Relaxed structures from a DFT study of these cases:
- interstitial Mg in Ni2Al3 (P-3m1)
- Mg on Al's site in Ni2Al3 (P-3m1)
- Mg on Ni's site in Ni2Al3 (P-3m1)

They can include metastable forms and reference structures, such as a clean host or a free molecule. Learned potentials proposed many of the starting structures, and made any amorphous part.

A periodic cell (Al108MgNi72), relaxed in r2SCAN:
181
Lattice="0 0 14.5981 0 13.878 4.866 -12.0187 6.939 -4.866" pbc="T T T"
Al -7.976 4.605 -3.173
Al -9.869 5.698 -1.688
Ni -2.016 1.164 -0.726
Ni -7.99 4.613 -0.701
Ni -4.006 4.627 -0.712
Ni -10.062 8.069 -0.738
Ni -6.007 8.098 -0.71
Ni -8.009 11.566 -0.71
Ni -10.015 15.034 -0.712
Al -6.009 3.47 0
Al -8.01 6.947 0.011
Al -4.006 6.939 0
Al -10.007 10.407 0.011
Al -6.003 10.412 0.006
Al -8.012 13.878 0
Ni -4.029 2.326 0.701
Ni -10.003 5.775 0.726
Ni -6.009 5.783 0.712
Ni -8.007 9.255 0.717
Ni -10.015 12.722 0.712
Al -2.15 1.241 1.688
Al -8.007 4.623 1.72
Al -4.006 4.634 1.71
Al 0 4.668 1.693
Al -9.98 8.116 1.717
Al -6.006 8.092 1.713
Al -2.003 8.096 1.71
Al -8.014 11.57 1.713
Al -4.015 11.56 1.706
Al -10.008 15.031 1.71
Al -6.009 15.034 1.71
Mg 0 0 2.433
Al -4.043 2.334 3.173
Al 0 2.482 3.179
Al -10.02 5.785 3.156
Al -6.009 5.783 3.156
Al -2.011 5.786 3.156
Al -4.005 9.247 3.153
Al -8.004 9.257 3.16
Al -10.015 12.721 3.156
Al -6.013 12.725 3.153
Al -8.013 16.183 3.156
Ni -1.956 1.13 4.128
Ni 0 11.55 4.14
Ni -4.012 11.562 4.149
Ni -8.014 4.627 4.155
Ni -4.009 4.627 4.156
Ni 0 4.652 4.165
Ni -10.013 8.097 4.156
Ni -6.008 8.095 4.154
Ni -2.004 8.095 4.154
Ni -8.013 11.566 4.154
Ni -10.016 15.031 4.156
Ni -6.01 15.034 4.154
Al -6.015 3.473 4.872
Al -2.012 3.468 4.877
Al -8.012 6.939 4.866
Al -4.007 6.939 4.866
Al 0 6.939 4.866
Al -10.015 10.409 4.866
Al -6.015 10.405 4.86
Al -2.012 10.41 4.855
Al -8.013 13.878 4.866
Al -4.009 13.87 4.855
Al -10.021 17.341 4.877
Al 0 0 5.146
Ni -4.012 2.316 5.583
Ni 0 2.328 5.592
Ni -10.013 5.781 5.576
Ni -6.008 5.783 5.578
Ni -2.004 5.783 5.578
Ni 0 9.226 5.567
Ni -8.014 9.251 5.577
Ni -4.009 9.251 5.576
Ni -10.014 12.722 5.578
Ni -6.012 12.719 5.576
Ni -1.956 12.748 5.604
Ni -8.013 16.19 5.578
Al -2.038 1.177 6.583
Al -8.004 4.621 6.572
Al -4.005 4.631 6.579
Al 0 4.632 6.586
Al -10.02 8.093 6.576
Al -6.009 8.095 6.576
Al -2.011 8.092 6.576
Al 0 11.396 6.554
Al -4.043 11.544 6.559
Al -8.013 11.565 6.576
Al -10.011 15.033 6.579
Al -6.016 15.03 6.576
Al -4.015 2.318 8.026
Al 0 2.308 8.022
Al -9.98 5.762 8.015
Al -6.006 5.786 8.019
Al -2.003 5.782 8.022
Al -4.006 9.244 8.023
Al 0 9.21 8.039
Al -8.007 9.255 8.012
Al -2.15 12.637 8.045
Al -10.011 12.723 8.019
Al -6.016 12.726 8.023
Al -8.013 16.191 8.022
Ni -2.005 1.158 9.022
Ni -8.007 4.623 9.015
Ni -4.006 4.627 9.02
Ni 0 4.625 9.021
Ni -10.003 8.103 9.006
Ni -6.009 8.095 9.02
Ni -2.002 8.092 9.022
Ni -8.013 11.566 9.02
Ni -4.029 11.552 9.031
Ni 0 11.619 8.994
Ni -10.014 15.034 9.02
Ni -6.012 15.037 9.022
Al 0 0 9.732
Al -6.003 3.466 9.726
Al -2.004 3.47 9.732
Al -8.01 6.931 9.721
Al -4.006 6.939 9.732
Al 0 6.932 9.738
Al -10.021 10.415 9.721
Al -6.009 10.409 9.732
Al -1.997 10.402 9.743
Al -8.013 13.878 9.732
Al -4.009 13.886 9.743
Al -10.015 17.347 9.732
Ni -4.005 2.312 10.443
Ni 0 2.316 10.442
Ni -6.007 5.78 10.442
Ni -2.004 5.783 10.444
Ni 0 9.246 10.449
Ni -7.99 9.265 10.433
Ni -4.006 9.251 10.445
Ni -10.016 12.725 10.442
Ni -6.01 12.722 10.445
Ni -8.013 16.19 10.444
Ni -10.062 5.809 10.47
Ni -2.016 12.714 10.458
Al -1.999 1.154 11.442
Al -4.006 4.626 11.442
Al 0 4.636 11.438
Al -6.003 8.091 11.442
Al -2.008 8.094 11.445
Al -9.869 8.18 11.42
Al 0 11.524 11.449
Al -8.013 11.573 11.442
Al -10.015 15.035 11.442
Al -6.013 15.031 11.445
Al -4.012 11.562 11.452
Al -4.012 2.316 12.879
Al 0 2.354 12.881
Al -6.003 5.787 12.889
Al -2.008 5.784 12.885
Al 0 9.242 12.892
Al -7.976 9.273 12.905
Al -4.006 9.252 12.888
Al -10.008 12.725 12.889
Al -6.009 12.722 12.888
Al -1.999 12.724 12.888
Al -8.014 16.186 12.885
Ni 0 4.632 13.881
Ni -2.004 8.095 13.886
Ni -4.005 11.566 13.887
Ni 0 11.562 13.888
Ni -6.01 15.034 13.886
Al 0 0 14.318
Al -1.997 3.476 14.587
Al 0 6.946 14.592
Al -2.004 10.408 14.598
Al -4.007 13.878 14.598
Al -10.007 17.349 14.587
Ni 0 2.259 15.336
Ni -2.002 5.786 15.308
Ni -4.006 9.251 15.31
Ni 0 9.253 15.309
Ni -6.01 12.722 15.31
Ni -2.005 12.72 15.308
Ni -8.009 16.19 15.308
Al 0 11.57 16.308
Al 0 9.246 17.745
Al -2.038 12.701 17.747

A periodic cell (Al107MgNi72), relaxed in r2SCAN:
180
Lattice="0 0 14.5981 0 13.878 4.866 -12.0187 6.939 -4.866" pbc="T T T"
Al -8 4.619 -3.151
Al -10.001 8.104 -3.163
Al -10.016 5.783 -1.719
Ni -2.059 1.189 -0.722
Ni -8.012 4.626 -0.708
Ni -4.01 4.631 -0.712
Ni -10.015 8.096 -0.714
Ni -6.009 8.096 -0.711
Ni -8.012 11.565 -0.711
Ni -10.013 15.029 -0.712
Mg 0 0 0
Al -6.015 3.473 0.002
Al -2.009 3.479 0
Al -8.014 6.94 -0.002
Al -4.008 6.941 0
Al -10.016 10.407 -0.002
Al -6.009 10.409 0
Al -8.011 13.876 0
Al -10.01 17.338 0
Ni -4.021 2.321 0.714
Ni -10.016 5.783 0.708
Ni -6.011 5.785 0.712
Ni -8.013 9.252 0.712
Ni -10.014 12.719 0.712
Al -2.017 1.165 1.703
Al -8.014 4.627 1.712
Al -4.01 4.629 1.712
Al 0 4.64 1.715
Al -10.017 8.095 1.71
Al -6.011 8.095 1.711
Al -2.006 8.095 1.71
Al -8.014 11.564 1.711
Al -4.01 11.563 1.712
Al -10.015 15.03 1.712
Al -6.011 15.032 1.71
Al 0 2.312 3.147
Al -4.01 2.315 3.154
Al -10.017 5.783 3.156
Al -6.011 5.783 3.155
Al -2.006 5.783 3.156
Al -4.01 9.249 3.154
Al -8.014 9.251 3.154
Al -10.016 12.72 3.155
Al -6.014 12.72 3.154
Al -8.014 16.189 3.156
Ni 0 11.5 4.144
Ni -2.004 1.157 4.152
Ni -8.013 4.626 4.154
Ni -4.007 4.626 4.155
Ni 0 4.626 4.158
Ni -10.016 8.095 4.158
Ni -6.011 8.093 4.154
Ni -2.005 8.09 4.154
Ni -8.016 11.565 4.154
Ni -4.021 11.557 4.152
Ni -10.016 15.034 4.155
Ni -6.015 15.035 4.154
Al 0 0 4.863
Al -6.009 3.47 4.866
Al -2.003 3.468 4.864
Al -8.014 6.938 4.868
Al -4.008 6.937 4.866
Al 0 6.933 4.868
Al -10.017 10.408 4.868
Al -6.015 10.405 4.864
Al -2.009 10.399 4.866
Al -8.015 13.878 4.866
Al -4.017 13.878 4.866
Al -10.017 17.348 4.864
Ni -4.006 2.313 5.578
Ni 0 2.313 5.574
Ni -10.015 5.782 5.58
Ni -6.009 5.782 5.577
Ni -2.005 5.78 5.578
Ni -4.01 9.247 5.578
Ni 0 9.235 5.58
Ni -8.012 9.252 5.574
Ni -10.016 12.722 5.577
Ni -6.015 12.721 5.578
Ni -2.059 12.689 5.588
Ni -8.016 16.191 5.578
Al -2.002 1.156 6.576
Al -8.009 4.624 6.578
Al -4.005 4.625 6.577
Al 0 4.624 6.578
Al -10.016 8.095 6.585
Al -6.008 8.093 6.576
Al -2.004 8.091 6.578
Al 0 11.549 6.569
Al -8.014 11.567 6.576
Al -4.019 11.558 6.581
Al -10.016 15.036 6.577
Al -6.014 15.036 6.578
Al -4.004 2.312 8.02
Al 0 2.312 8.022
Al -10.001 5.774 8.029
Al -6.005 5.781 8.02
Al -2.002 5.781 8.021
Al -4.005 9.25 8.022
Al 0 9.248 8.02
Al -8 9.259 8.017
Al -10.015 12.726 8.02
Al -6.011 12.724 8.022
Al -2.002 12.722 8.013
Al -8.014 16.192 8.021
Ni -2.003 1.156 9.024
Ni -7.998 4.618 9.018
Ni -4.003 4.626 9.02
Ni 0 4.626 9.021
Ni -9.96 8.128 9.01
Ni -6.003 8.096 9.02
Ni -2.002 8.095 9.021
Ni -8.009 11.57 9.02
Ni -4.007 11.565 9.024
Ni 0 11.564 9.018
Ni -10.014 15.037 9.02
Ni -6.009 15.035 9.021
Al 0 0 9.735
Al -6.004 3.466 9.73
Al -2.002 3.469 9.734
Al -8.001 6.939 9.732
Al -4.004 6.939 9.732
Al 0 6.939 9.732
Al -10.01 10.418 9.732
Al -6.004 10.412 9.734
Al -2.002 10.409 9.73
Al -8.011 13.88 9.732
Al -4.005 13.879 9.73
Al -10.016 17.349 9.734
Ni -4.007 2.313 10.44
Ni 0 2.314 10.446
Ni -6.003 5.782 10.444
Ni -2.002 5.783 10.443
Ni -7.998 9.26 10.446
Ni -4.003 9.252 10.445
Ni 0 9.252 10.444
Ni -10.013 12.727 10.444
Ni -6.008 12.724 10.445
Ni -2.003 12.722 10.44
Ni -8.012 16.191 10.443
Ni -9.96 5.75 10.454
Al -4.005 4.628 11.442
Al 0 4.63 11.444
Al -6.005 8.097 11.444
Al -2.002 8.097 11.443
Al -8.009 11.568 11.444
Al -4.004 11.566 11.444
Al 0 11.566 11.442
Al -10.013 15.034 11.442
Al -6.008 15.034 11.443
Al -2.002 1.156 11.451
Al -4.019 2.32 12.883
Al 0 2.329 12.896
Al -6.008 5.785 12.888
Al -2.004 5.787 12.886
Al -8.009 9.254 12.886
Al -4.005 9.253 12.887
Al 0 9.254 12.886
Al -10.013 12.722 12.888
Al -6.008 12.722 12.887
Al -2.002 12.722 12.888
Al -8.009 16.188 12.886
Ni 0 4.643 13.884
Ni -2.005 8.098 13.886
Ni -4.006 11.565 13.887
Ni 0 11.565 13.89
Ni -6.008 15.032 13.886
Al 0 6.945 14.596
Al -2.003 10.41 14.6
Al -4.005 13.877 14.6
Ni 0 2.378 15.32
Ni -2.005 5.788 15.31
Ni -4.007 9.252 15.309
Ni 0 9.252 15.306
Ni -6.009 12.721 15.309
Ni -2.004 12.721 15.312
Ni -8.009 16.186 15.31
Al 0 11.566 16.317
Al 0 9.238 17.749
Al -2.017 12.713 17.762

A periodic cell (Al107MgNi72), relaxed in r2SCAN:
180
Lattice="0 0 14.5981 0 13.878 4.866 -12.0187 6.939 -4.866" pbc="T T T"
Al -8.015 4.629 -3.155
Al -9.989 8.08 -3.173
Al -10.02 5.791 -1.709
Ni -8.012 4.625 -0.711
Ni -4.005 4.625 -0.711
Ni -9.971 8.07 -0.687
Ni -6.008 8.096 -0.711
Ni -8.015 11.564 -0.709
Ni -10.015 15.035 -0.711
Al 0 0.003 0.009
Al -6.01 3.47 -0.003
Al -2.001 3.468 0.009
Al -8 6.932 0.014
Al -10.022 10.405 0.016
Al -6.01 10.408 0.001
Al -8.013 13.877 0.001
Ni -6.004 5.779 0.714
Ni -8.006 9.252 0.718
Ni -10.012 12.727 0.718
Al -4.005 4.626 1.713
Al 0 4.657 1.693
Al -10.014 8.094 1.721
Al -6.005 8.096 1.713
Al -2.002 8.092 1.712
Al -8.012 11.565 1.713
Al -4.007 11.564 1.711
Al -10.013 15.038 1.713
Al -6.01 15.034 1.711
Mg 0 2.313 3.125
Al -3.997 2.312 3.157
Al -6.008 5.782 3.156
Al -1.998 5.775 3.157
Al -8.009 9.253 3.157
Al -4.005 9.252 3.155
Al -10.013 12.724 3.157
Al -6.011 12.721 3.154
Al -8.012 16.192 3.155
Ni -2.008 15.032 4.138
Ni -8.011 4.624 4.155
Ni -4.004 4.625 4.157
Ni 0 4.678 4.179
Ni -10.012 8.093 4.158
Ni -6.007 8.095 4.155
Ni -2.004 8.096 4.155
Ni -8.012 11.565 4.156
Ni -4.008 11.563 4.153
Ni 0 11.566 4.155
Ni -10.015 15.037 4.155
Ni -6.012 15.034 4.153
Al 0 0.007 4.882
Al -6.008 3.469 4.867
Al -1.997 3.466 4.882
Al -8.01 6.938 4.865
Al -4.006 6.938 4.867
Al 0 6.953 4.88
Al -10.015 10.409 4.866
Al -6.009 10.409 4.867
Al -2.003 10.408 4.863
Al -8.012 13.878 4.867
Al -4.008 13.877 4.857
Al -10.016 17.348 4.867
Ni 0 2.313 5.622
Ni -6.009 5.782 5.578
Ni -2.006 5.788 5.584
Ni -8.01 9.253 5.577
Ni -4.006 9.253 5.578
Ni 0 9.258 5.58
Ni -10.014 12.723 5.577
Ni -6.008 12.722 5.577
Ni -2.005 12.717 5.572
Ni -8.012 16.191 5.578
Ni -4.012 16.191 5.572
Ni -10.012 19.655 5.584
Al -8.011 4.625 6.577
Al -4.007 4.626 6.579
Al 0 4.628 6.587
Al -10.01 8.092 6.571
Al -6.008 8.095 6.577
Al -2.006 8.099 6.579
Al -8.011 11.566 6.577
Al -4.004 11.568 6.578
Al 0 11.566 6.579
Al -10.016 15.036 6.577
Al -6.006 15.035 6.578
Al -2.03 15.019 6.559
Al -8.01 18.5 6.579
Al 0 2.313 8.028
Al -6.008 5.782 8.021
Al -2.006 5.785 8.023
Al -8.011 9.253 8.018
Al -4.007 9.253 8.021
Al 0 9.254 8.022
Al -10.014 12.722 8.018
Al -6.009 12.721 8.021
Al -1.999 12.73 8.023
Al -8.011 16.19 8.021
Al -10.014 19.657 8.023
Ni -4.007 4.626 9.022
Ni 0 4.63 9.024
Ni -10.011 8.093 9.004
Ni -6.007 8.095 9.019
Ni -2.004 8.098 9.022
Ni -8.014 11.564 9.021
Ni -4.006 11.564 9.021
Ni 0 11.567 9.023
Ni -10.014 15.037 9.019
Ni -6.01 15.035 9.021
Ni -2.048 15.009 9.045
Al 0 -0.001 9.732
Al -6.01 3.47 9.733
Al -2.004 3.47 9.732
Al -8.011 6.938 9.723
Al -4.007 6.939 9.733
Al 0 6.941 9.731
Al -10.018 10.407 9.741
Al -6.008 10.409 9.729
Al -2.003 10.409 9.733
Al -8.012 13.879 9.729
Al -4.019 13.871 9.746
Al -10.015 17.347 9.733
Ni -4.009 2.314 10.443
Ni 0 2.313 10.437
Ni -6.01 5.783 10.443
Ni -2.005 5.784 10.443
Ni -8.007 9.252 10.438
Ni -4.007 9.252 10.444
Ni 0 9.252 10.444
Ni -10.013 12.726 10.438
Ni -6.015 12.719 10.446
Ni -2.006 12.716 10.45
Ni -8.013 16.191 10.444
Ni -4.013 16.191 10.45
Ni -10.015 19.658 10.443
Al -4.008 4.627 11.443
Al 0 4.633 11.437
Al -6.013 8.096 11.444
Al -2.003 8.097 11.443
Al -8.013 11.565 11.445
Al -4.008 11.561 11.445
Al 0 11.565 11.445
Al -10.017 15.031 11.444
Al -6.014 15.035 11.445
Al -2.005 15.033 11.453
Al -4.007 2.314 12.884
Al 0 2.313 12.856
Al -6.009 5.782 12.887
Al -2.004 5.783 12.884
Al -8.022 9.251 12.889
Al -4.007 9.251 12.887
Al 0 9.253 12.887
Al -10.021 12.714 12.889
Al -6.011 12.721 12.888
Al -2.004 12.718 12.889
Al -8.014 16.191 12.887
Al -4.01 16.192 12.889
Al -10.016 19.659 12.884
Ni 0 4.631 13.87
Ni -2.004 8.098 13.886
Ni -4.008 11.563 13.888
Ni 0 11.564 13.888
Ni -6.012 15.034 13.888
Ni -2.007 15.032 13.89
Ni -8.011 18.502 13.886
Al -4.007 6.94 14.595
Al 0 6.941 14.589
Al -2.003 10.408 14.599
Al -4.008 13.877 14.597
Al -10.015 17.347 14.595
Ni 0 2.313 15.22
Ni -2.006 5.787 15.304
Ni -4.006 9.252 15.31
Ni 0 9.251 15.309
Ni -6.009 12.721 15.31
Ni -2.004 12.719 15.309
Ni -8.013 16.192 15.31
Ni -10.013 19.656 15.304
Al 0 11.563 16.31
Al -2.009 15.031 16.303
Al 0 9.252 17.753
Al -2.003 12.72 17.75

A periodic cell (Al108MgNi71), relaxed in r2SCAN:
180
Lattice="0 0 14.5981 0 13.878 4.866 -12.0187 6.939 -4.866" pbc="T T T"
Al -8.013 4.63 -3.16
Al -9.845 7.997 -3.103
Ni -1.982 1.169 -0.684
Ni -4.061 4.658 -0.731
Ni -10.008 8.091 -0.699
Ni -6.009 8.1 -0.712
Ni -8.008 11.568 -0.712
Ni -10.011 15.032 -0.712
Al -8.012 6.939 -0.004
Al -4.01 6.949 0.006
Al -10.011 10.411 0.025
Al -6.006 10.41 0.007
Al -8.01 13.88 0.007
Al -10.009 17.339 0.007
Ni -4.006 2.313 0.706
Ni -6.014 5.785 0.707
Ni -8.011 9.253 0.718
Ni -10.014 12.722 0.718
Al -8.014 4.629 1.711
Al -4.007 4.627 1.699
Al -10.008 8.091 1.723
Al -6.012 8.095 1.711
Al -2 8.094 1.706
Al -8.013 11.565 1.714
Al -4.02 11.557 1.704
Al -10.017 15.032 1.711
Al -6.024 15.027 1.704
Al 0 4.823 1.763
Al -4.036 2.342 3.17
Al -6.01 5.783 3.151
Al -2.043 5.793 3.17
Al -4.006 9.245 3.152
Al -8.011 9.253 3.158
Al -10.014 12.722 3.158
Al -6.017 12.717 3.151
Al -8.018 16.194 3.152
Al -10.026 19.621 3.17
Al 0 2.313 3.295
Ni 0 11.502 4.136
Ni -4.012 11.557 4.148
Ni -6.019 15.034 4.148
Ni -8.012 4.626 4.152
Ni -4.011 4.629 4.154
Ni 0 4.635 4.167
Ni -10.011 8.093 4.159
Ni -6.009 8.095 4.152
Ni -2.007 8.093 4.154
Ni -8.013 11.565 4.156
Ni -10.016 15.035 4.152
Ni -8.017 18.502 4.154
Al -4.02 13.87 4.826
Al -6.013 3.471 4.873
Al -2.008 3.472 4.891
Al -8.008 6.936 4.861
Al -4.009 6.941 4.873
Al 0 6.939 4.862
Al -10.014 10.41 4.872
Al -6.01 10.406 4.866
Al -2.01 10.4 4.873
Al -8.015 13.878 4.866
Al -10.015 17.344 4.873
Al -6.02 17.346 4.873
Ni -4.007 2.314 5.584
Ni 0 2.313 5.631
Ni -10.011 5.781 5.579
Ni -6.006 5.781 5.576
Ni -2.005 5.783 5.584
Ni -8.009 9.249 5.579
Ni 0 9.247 5.573
Ni -4.007 9.252 5.576
Ni -10.016 12.726 5.579
Ni -6.009 12.722 5.571
Ni -2.003 12.722 5.572
Ni -8.013 16.19 5.576
Ni -10.016 19.659 5.584
Al -7.999 4.618 6.57
Al -4.006 4.626 6.58
Al 0 4.635 6.589
Al -9.993 8.083 6.577
Al -5.995 8.088 6.57
Al -2.001 8.093 6.577
Al -8.008 11.568 6.574
Al -4.006 11.569 6.572
Al 0 11.564 6.565
Al -2.174 14.936 6.629
Al -6.006 15.033 6.572
Al -10.015 15.051 6.57
Al -4.008 2.314 8.024
Al 0 2.313 8.028
Al -6.002 5.778 8.017
Al -2.005 5.783 8.024
Al -7.968 9.241 8.008
Al -4 9.255 8.018
Al 0 9.252 8.017
Al -5.99 12.733 8.012
Al -1.992 12.682 8.036
Al -10.002 12.766 8.008
Al -8.007 16.194 8.018
Al -10.016 19.659 8.024
Ni -4.006 4.626 9.022
Ni 0 4.631 9.025
Ni -10.037 8.108 9.048
Ni -6 8.095 9.014
Ni -2.003 8.096 9.018
Ni -7.958 11.597 9.002
Ni -4.002 11.563 9.02
Ni 0 11.559 9.02
Ni -10.012 15.043 9.014
Ni -6.009 15.039 9.02
Ni -2.011 15.03 9.033
Al -9.908 10.47 9.528
Al -2.005 3.471 9.738
Al -7.999 6.931 9.692
Al -4.004 6.939 9.732
Al 0 6.944 9.727
Al -5.999 10.407 9.739
Al -2.004 10.405 9.739
Al -8.009 13.888 9.739
Al -4.006 13.878 9.728
Al -10.014 17.35 9.732
Al 0 13.873 9.757
Ni 0 2.313 10.419
Ni -10.016 5.783 10.439
Ni -6.009 5.783 10.437
Ni -2.002 5.787 10.445
Ni -8.013 9.252 10.439
Ni -4.006 9.251 10.442
Ni 0 9.256 10.442
Ni -10.016 12.721 10.439
Ni -6.005 12.724 10.439
Ni -2.003 12.72 10.45
Ni -8.013 16.191 10.442
Al -4.011 4.629 11.44
Al 0 4.652 11.443
Al -6.013 8.094 11.438
Al -2.003 8.112 11.436
Al -8.011 11.566 11.431
Al -4.005 11.568 11.443
Al 0 11.565 11.446
Al -10.019 15.033 11.438
Al -6.006 15.034 11.443
Al -2.011 15.03 11.455
Al 0 2.313 12.771
Al -6.029 5.794 12.878
Al -2.016 5.827 12.874
Al -7.983 9.281 12.902
Al -4.012 9.255 12.884
Al 0 9.261 12.883
Al -9.976 12.732 12.902
Al -6.009 12.722 12.883
Al -2.003 12.72 12.89
Al -8.012 16.184 12.884
Al -9.984 19.627 12.874
Ni 0 4.602 13.914
Ni -2.007 8.104 13.88
Ni -4.007 11.565 13.884
Ni 0 11.565 13.888
Ni -6.01 15.034 13.884
Ni -2.007 15.032 13.891
Ni -8.007 18.496 13.88
Al -2.11 3.531 14.394
Al 0 6.955 14.558
Al -2.005 10.411 14.598
Al -4.011 13.875 14.593
Al 0 13.876 14.604
Al -6.008 17.345 14.598
Mg 0 2.313 15.318
Ni -2.003 5.782 15.305
Ni -4.006 9.252 15.308
Ni 0 9.252 15.303
Ni -6.013 12.72 15.308
Ni -2.007 12.72 15.311
Ni -8.012 16.191 15.308
Ni -4.01 16.188 15.311
Al 0 11.56 16.306
Al -2.025 15.022 16.309
Al 0 9.23 17.744
Al -2.035 12.688 17.74
Al -4.051 16.18 17.74
Al 0 13.754 19.26
